Relaxed structures: Pnma NiGe(001) on Pm-3m Cu3Au(100)

3 cells of NiGe(001) on 4 of Cu3Au(100), with [100] along [011]; the film is strained by +2.5% and −0.9% in the plane and −0.9% along its normal. The learned potential PET-MAD placed the film on the substrate, for up to three pairs of terminations. DFT then relaxed up to 6 Å on each side of the interface, with the rest of the substrate held and the rest of the film rigid, and the same atoms of each slab alone.

The interface (16 Au, 48 Cu, 24 Ge and 24 Ni atoms), relaxed in r2SCAN+rVV10:
112
Lattice="3.726 3.726 0 -7.4519 7.4519 0 0 0 38.4" pbc="T T F"
Au -0.002 3.723 6.842
Au 3.724 3.723 6.842
Au -3.728 7.449 6.842
Au -0.002 7.449 6.842
Cu -1.862 5.586 6.979
Cu 1.863 5.586 6.979
Cu -5.588 9.312 6.979
Cu -1.863 9.312 6.979
Cu 0.003 1.861 8.701
Cu -1.863 3.723 8.7
Cu 1.863 3.723 8.7
Cu -3.723 5.587 8.701
Cu 0.003 5.587 8.701
Cu -5.589 7.449 8.7
Cu -1.863 7.449 8.7
Cu -3.723 9.313 8.701
Cu 1.862 1.862 10.55
Au -0.001 3.725 10.561
Au 3.725 3.726 10.561
Cu -1.864 5.588 10.55
Cu 1.862 5.588 10.55
Au -3.727 7.452 10.561
Au -0.001 7.452 10.561
Cu -1.864 9.314 10.55
Cu 0 1.863 12.403
Cu -1.863 3.726 12.403
Cu 1.863 3.726 12.403
Cu -3.726 5.589 12.403
Cu 0 5.589 12.403
Cu -5.589 7.452 12.403
Cu -1.863 7.452 12.403
Cu -3.726 9.315 12.403
Au 0 0 14.266
Cu -1.863 1.863 14.266
Cu 1.863 1.863 14.266
Au -3.726 3.726 14.266
Au 0 3.726 14.266
Cu -5.589 5.589 14.266
Cu -1.863 5.589 14.266
Au -3.726 7.452 14.266
Cu 1.89 3.779 16.14
Cu -3.687 5.54 16.113
Cu -0.005 5.594 16.108
Cu -1.869 7.388 16.083
Cu -5.606 7.511 16.1
Cu -3.771 9.342 16.088
Cu 0.003 1.883 16.174
Cu -1.886 3.694 16.175
Cu -1.868 9.313 17.672
Cu 1.88 1.941 17.921
Au -3.715 7.469 17.927
Cu -1.818 1.876 18.022
Au 0.04 3.85 17.999
Cu -1.977 5.513 18.01
Au -0.154 7.328 18.066
Au -7.395 7.417 18.087
Cu -4.189 5.665 19.642
Cu 0.102 2.008 19.707
Cu -1.929 3.745 19.743
Cu -3.089 9.058 19.832
Cu -5.316 7.983 19.933
Cu 2.264 3.149 20.248
Cu -0.009 5.41 20.155
Cu -2.077 6.827 20.288
Ge -1.528 1.782 21.366
Ge -3.834 4.212 21.4
Ge -6.566 6.857 21.569
Ni -4.101 6.715 21.916
Ni 0.933 1.726 22.02
Ni -1.537 4.22 22.051
Ni -2.168 8.511 22.469
Ni 2.692 3.648 22.746
Ni 0.309 6.026 22.682
Ge -2.103 6.218 23.138
Ge -4.519 8.689 23.149
Ge 0.39 3.679 23.221
Ge -4.776 5.977 24.152
Ge 0.24 1.065 24.272
Ge -2.258 3.534 24.259
Ni -0.913 7.344 24.826
Ni -3.406 9.853 24.85
Ni 1.565 4.884 24.869
Ni -0.287 3.029 25.51
Ni -2.811 5.52 25.454
Ni -5.23 7.947 25.46
Ge 2.077 2.89 26.078
Ge -0.424 5.391 26.079
Ge -2.878 7.872 26.073
Ge -1.458 1.852 27.117
Ge -3.941 4.336 27.117
Ge -6.426 6.82 27.117
Ni 0.902 1.727 27.72
Ni -1.582 4.211 27.72
Ni -4.066 6.695 27.72
Ni 2.783 3.608 28.359
Ni 0.299 6.092 28.359
Ni -2.185 8.576 28.359
Ge 0.433 3.743 28.879
Ge -2.051 6.227 28.879
Ge -4.535 8.711 28.879
Ge 0.208 1.033 30.053
Ge -2.276 3.517 30.053
Ge -4.76 6.001 30.053
Ni 1.599 4.907 30.538
Ni -0.885 7.391 30.538
Ni -3.369 9.875 30.538
Ni -0.212 3.096 31.081
Ni -2.696 5.58 31.081
Ni -5.18 8.064 31.081
Ge 2.068 2.89 31.602
Ge -0.416 5.374 31.602
Ge -2.9 7.857 31.602

The strained slab of Pnma NiGe(001) alone (24 Ge and 24 Ni atoms), relaxed in r2SCAN+rVV10:
48
Lattice="3.726 3.726 0 -7.4519 7.4519 0 0 0 23.04" pbc="T T F"
Ge -1.504 1.822 6.443
Ge -3.987 4.308 6.442
Ge -6.468 6.795 6.439
Ni 0.799 1.646 7.055
Ni -1.682 4.127 7.056
Ni -4.166 6.611 7.055
Ni 2.74 3.577 7.595
Ni 0.253 6.065 7.596
Ni -2.233 8.55 7.595
Ge 0.391 3.718 8.032
Ge -2.094 6.201 8.032
Ge -4.58 8.683 8.033
Ge 0.165 1.008 9.226
Ge -2.32 3.492 9.226
Ge -4.804 5.976 9.226
Ni 1.531 4.858 9.773
Ni -0.954 7.342 9.773
Ni -3.438 9.825 9.773
Ni -0.313 3.014 10.397
Ni -2.797 5.498 10.397
Ni -5.281 7.982 10.397
Ge 2.051 2.894 10.995
Ge -0.433 5.378 10.994
Ge -2.917 7.862 10.995
Ge -1.479 1.849 12.04
Ge -3.963 4.333 12.04
Ge -6.447 6.817 12.04
Ni 0.88 1.724 12.643
Ni -1.604 4.208 12.643
Ni -4.088 6.692 12.643
Ni 2.761 3.605 13.282
Ni 0.277 6.089 13.282
Ni -2.207 8.573 13.282
Ge 0.412 3.74 13.802
Ge -2.072 6.224 13.802
Ge -4.556 8.708 13.802
Ge 0.186 1.03 14.976
Ge -2.298 3.514 14.976
Ge -4.782 5.998 14.976
Ni 1.577 4.904 15.461
Ni -0.907 7.388 15.461
Ni -3.391 9.872 15.461
Ni -0.234 3.093 16.004
Ni -2.718 5.577 16.004
Ni -5.202 8.061 16.004
Ge 2.047 2.887 16.525
Ge -0.437 5.371 16.525
Ge -2.921 7.855 16.525

The interface (16 Au, 48 Cu, 24 Ge and 24 Ni atoms), relaxed in r2SCAN+rVV10:
112
Lattice="3.726 3.726 0 -7.4519 7.4519 0 0 0 38.4" pbc="T T F"
Cu -0.002 1.86 6.779
Cu -1.865 3.721 6.78
Cu 1.861 3.721 6.78
Cu -3.728 5.586 6.779
Cu -0.002 5.586 6.779
Cu -5.591 7.447 6.78
Cu -1.865 7.447 6.78
Cu -3.728 9.312 6.779
Cu 1.861 1.862 8.577
Au -0.001 3.726 8.585
Au 3.725 3.726 8.585
Cu -1.865 5.588 8.577
Cu 1.861 5.588 8.577
Au -3.727 7.452 8.585
Au -0.001 7.452 8.585
Cu -1.865 9.314 8.577
Cu -0.009 1.862 10.445
Cu -1.865 3.724 10.445
Cu 1.861 3.724 10.445
Cu -3.735 5.588 10.445
Cu -0.009 5.588 10.445
Cu -5.59 7.45 10.445
Cu -1.865 7.45 10.445
Cu -3.735 9.314 10.445
Au 0 0 12.297
Cu -1.863 1.863 12.297
Cu 1.863 1.863 12.297
Au -3.726 3.726 12.297
Au 0 3.726 12.297
Cu -5.589 5.589 12.297
Cu -1.863 5.589 12.297
Au -3.726 7.452 12.297
Cu 0 1.863 14.16
Cu -1.863 3.726 14.16
Cu 1.863 3.726 14.16
Cu -3.726 5.589 14.16
Cu 0 5.589 14.16
Cu -5.589 7.452 14.16
Cu -1.863 7.452 14.16
Cu -3.726 9.315 14.16
Cu -1.858 1.867 15.991
Au 0.009 3.735 16.012
Cu -1.874 5.593 16.05
Au -0.006 7.457 15.989
Cu -5.585 9.303 16.049
Cu -1.876 9.302 16.004
Au -3.721 11.172 15.989
Au -3.744 7.433 16.057
Cu -0.022 1.851 17.848
Cu -1.875 3.703 17.849
Cu 1.919 3.737 17.835
Cu 0.012 5.645 17.835
Cu -3.8 5.504 17.908
Cu -5.674 7.376 17.908
Cu -1.839 7.485 17.89
Cu -3.693 9.338 17.89
Cu 1.8 1.835 19.524
Cu -1.891 5.526 19.524
Cu -1.807 1.917 19.64
Au -3.728 7.45 19.635
Au 0.113 3.839 19.652
Au 3.572 3.664 19.935
Au -0.059 7.296 19.936
Cu -1.899 9.277 20.125
Ge -3.247 5.536 21.528
Ge -5.641 7.931 21.528
Ge -0.818 2.908 21.707
Ni 1.622 2.876 21.979
Ni -0.849 5.347 21.979
Ni -3.329 7.848 22.168
Ni -0.19 0.936 22.706
Ni -2.79 3.536 22.706
Ni -5.208 5.969 22.757
Ge 1.142 4.867 23.181
Ge -1.352 7.315 23.246
Ge -3.862 9.825 23.246
Ge 0.948 2.188 24.27
Ge -1.537 4.674 24.27
Ge -4.026 7.152 24.358
Ni -1.439 2.287 24.896
Ni -3.919 4.775 24.917
Ni -6.402 7.258 24.917
Ni 0.43 4.155 25.514
Ni -2.031 6.63 25.543
Ni -4.548 9.147 25.543
Ge 2.799 4.053 26.14
Ge 0.327 6.525 26.14
Ge -2.172 9.005 26.135
Ge -0.731 2.995 27.178
Ge -3.215 5.479 27.178
Ge -5.699 7.963 27.178
Ni 1.629 2.87 27.781
Ni -0.855 5.354 27.781
Ni -3.339 7.838 27.781
Ni -0.216 1.026 28.419
Ni -2.7 3.51 28.419
Ni -5.184 5.994 28.419
Ge 1.16 4.886 28.94
Ge -1.324 7.37 28.94
Ge -3.808 9.854 28.94
Ge 0.935 2.176 30.114
Ge -1.549 4.66 30.114
Ge -4.033 7.144 30.114
Ni -1.4 2.324 30.599
Ni -3.884 4.808 30.599
Ni -6.368 7.292 30.599
Ni 0.515 4.239 31.142
Ni -1.969 6.723 31.142
Ni -4.453 9.207 31.142
Ge 2.795 4.033 31.663
Ge 0.311 6.517 31.663
Ge -2.173 9.001 31.663
